Relaxed surfaces of CrB4 (Pnnm)

Miller indices refer to the conventional cell with roughly a = 4.7 Å, b = 5.4 Å, c = 2.8 Å. A slab's termination, or an adsorbate's site, needn't be the most stable one. Unless it was free, the lattice is the bulk crystal's, which may come from another functional.

A (101) slab with N added as an adsorbate (B24Cr6N), relaxed in RPBE with the first 16 atoms held:
31
Lattice="5.4944 0 0 0 5.5473 0 0 0 20.2852" pbc="T T F"
B 1.795 2.457 6.003
B 0.952 5.231 6.003
B 3.413 2.211 6.2
B 4.829 4.985 6.2
Cr 0.006 1.486 6.515
Cr 2.742 4.26 6.515
B 2.021 0.829 6.749
B 0.726 3.602 6.749
B 3.721 0.583 6.906
B 4.52 3.357 6.906
B 0.985 1.114 8.35
B 1.763 3.888 8.35
B 4.76 0.868 8.501
B 3.482 3.642 8.501
Cr 2.747 0.192 8.893
Cr 0 2.965 8.893
B 2.012 2.286 9.311
B 0.746 5.055 9.29
B 4.512 4.82 9.423
B 3.724 2.05 9.455
B 0.966 2.555 10.821
B 1.825 5.288 10.919
B 4.766 2.332 10.985
B 3.496 5.127 10.979
Cr 5.471 4.448 11.241
Cr 2.754 1.626 11.342
B 0.681 0.923 11.528
B 4.572 0.695 11.735
B 1.882 3.728 11.819
B 3.863 3.51 12.04
N 2.736 3.039 12.752
